Relaxed structures: CaH4O2Br2

In CaH4O2Br2, every O atom was replaced by S or Se. Each began in the structure of CaH4O2Br2, and the atoms and the lattice relaxed within its symmetry.

CaH4O2Br2 (C2/m), relaxed in HSE06 (our DFT code):
{"group": "C2/m", "cell": {"a": 9.859, "b": 9.244, "c": 4.281, "beta": 115.4}, "sites": [["Br", "4i", 0.2245, 0, 0.7216], ["Ca", "2a", 0, 0, 0], ["H", "8j", 0.0867, 0.3149, 0.0881], ["O", "4g", 0, 0.2514, 0]]}

CaH4O2Br2 (C2/m), relaxed in AM05 (VASP):
{"group": "C2/m", "cell": {"a": 9.761, "b": 9.114, "c": 4.292, "beta": 115.61}, "sites": [["Br", "4i", 0.226, 0, 0.7218], ["Ca", "2a", 0, 0, 0], ["H", "8j", 0.0895, 0.319, 0.0916], ["O", "4g", 0, 0.2532, 0]]}

CaH4O2Br2 (C2/m), relaxed in B3LYP (our DFT code):
{"group": "C2/m", "cell": {"a": 9.953, "b": 9.332, "c": 4.337, "beta": 115.36}, "sites": [["Br", "4i", 0.2236, 0, 0.7195], ["Ca", "2a", 0, 0, 0], ["H", "8j", 0.086, 0.3135, 0.0881], ["O", "4g", 0, 0.2507, 0]]}

CaH4O2Br2 (C2/m), relaxed in vdW-DF-cx (SIESTA):
{"group": "C2/m", "cell": {"a": 9.621, "b": 9.136, "c": 4.127, "beta": 113.97}, "sites": [["Br", "4i", 0.2326, 0, 0.7198], ["Ca", "2a", 0, 0, 0], ["H", "8j", 0.0899, 0.3186, 0.0949], ["O", "4g", 0, 0.2512, 0]]}

CaH4S2Br2 (C2/m), unstable to distortion according to a learned potential, relaxed in PBEsol (our DFT code):
{"group": "C2/m", "cell": {"a": 8.096, "b": 11.313, "c": 4.117, "beta": 97.85}, "sites": [["Br", "4i", 0.244, 0, 0.5563], ["Ca", "2a", 0, 0, 0], ["H", "8j", 0.0966, 0.3333, 0.1871], ["S", "4g", 0, 0.2528, 0]]}

CaH4S2Br2 (C2/m), unstable to distortion according to a learned potential, relaxed in r2SCAN (our DFT code):
{"group": "C2/m", "cell": {"a": 8.167, "b": 11.597, "c": 4.136, "beta": 94.98}, "sites": [["Br", "4i", 0.2419, 0, 0.5321], ["Ca", "2a", 0, 0, 0], ["H", "8j", 0.0895, 0.3293, 0.1834], ["S", "4g", 0, 0.2522, 0]]}

CaH4S2Br2 (C2/m), unstable to distortion according to a learned potential, relaxed in AM05 (VASP):
{"group": "C2/m", "cell": {"a": 8.879, "b": 11.496, "c": 4.207, "beta": 102.34}, "sites": [["Br", "4i", 0.2238, 0, 0.5921], ["Ca", "2a", 0, 0, 0], ["H", "8j", 0.0977, 0.3333, 0.1772], ["S", "4g", 0, 0.2542, 0]]}

CaH4S2Br2 (C2/m), unstable to distortion according to a learned potential, relaxed in B3LYP (our DFT code):
{"group": "C2/m", "cell": {"a": 9.389, "b": 11.887, "c": 4.255, "beta": 102.04}, "sites": [["Br", "4i", 0.2128, 0, 0.5894], ["Ca", "2a", 0, 0, 0], ["H", "8j", 0.0905, 0.3293, 0.1741], ["S", "4g", 0, 0.2543, 0]]}

CaH4S2Br2 (C2/m), unstable to distortion according to a learned potential, relaxed in vdW-DF-cx (SIESTA):
{"group": "C2/m", "cell": {"a": 7.893, "b": 11.378, "c": 4.072, "beta": 94.43}, "sites": [["Br", "4i", 0.2467, 0.5, 0.4717], ["Ca", "2a", 0, 0, 0], ["H", "8j", 0.0951, 0.3333, 0.191], ["S", "4g", 0, 0.252, 0]]}

CaH4Se2Br2 (C2/m), unstable to distortion according to a learned potential, relaxed in PBEsol (our DFT code):
{"group": "C2/m", "cell": {"a": 8.202, "b": 11.728, "c": 4.124, "beta": 96.68}, "sites": [["Br", "4i", 0.239, 0, 0.5465], ["Ca", "2a", 0, 0, 0], ["H", "8j", 0.1019, 0.3407, 0.1993], ["Se", "4g", 0, 0.2554, 0]]}

CaH4Se2Br2 (C2/m), unstable to distortion according to a learned potential, relaxed in r2SCAN (our DFT code):
{"group": "C2/m", "cell": {"a": 8.329, "b": 12.067, "c": 4.149, "beta": 93.57}, "sites": [["Br", "4i", 0.2352, 0, 0.5207], ["Ca", "2a", 0, 0, 0], ["H", "8j", 0.0935, 0.3363, 0.1944], ["Se", "4g", 0, 0.2548, 0]]}

CaH4Se2Br2 (C2/m), unstable to distortion according to a learned potential, relaxed in AM05 (VASP):
{"group": "C2/m", "cell": {"a": 8.955, "b": 11.964, "c": 4.218, "beta": 101.03}, "sites": [["Br", "4i", 0.2193, 0, 0.5807], ["Ca", "2a", 0, 0, 0], ["H", "8j", 0.1021, 0.3406, 0.1908], ["Se", "4g", 0, 0.2567, 0]]}

CaH4Se2Br2 (C2/m), unstable to distortion according to a learned potential, relaxed in B3LYP (our DFT code):
{"group": "C2/m", "cell": {"a": 9.596, "b": 12.556, "c": 4.262, "beta": 100.51}, "sites": [["Br", "4i", 0.2051, 0, 0.5769], ["Ca", "2a", 0, 0, 0], ["H", "8j", 0.0921, 0.3359, 0.189], ["Se", "4g", 0, 0.2572, 0]]}

CaH4Se2Br2 (C2/m), unstable to distortion according to a learned potential, relaxed in vdW-DF-cx (SIESTA):
{"group": "C2/m", "cell": {"a": 8.057, "b": 11.825, "c": 4.102, "beta": 93.87}, "sites": [["Br", "4i", 0.2469, 0, 0.5236], ["Ca", "2a", 0, 0, 0], ["H", "8j", 0.1007, 0.3397, 0.2008], ["Se", "4g", 0, 0.2545, 0]]}
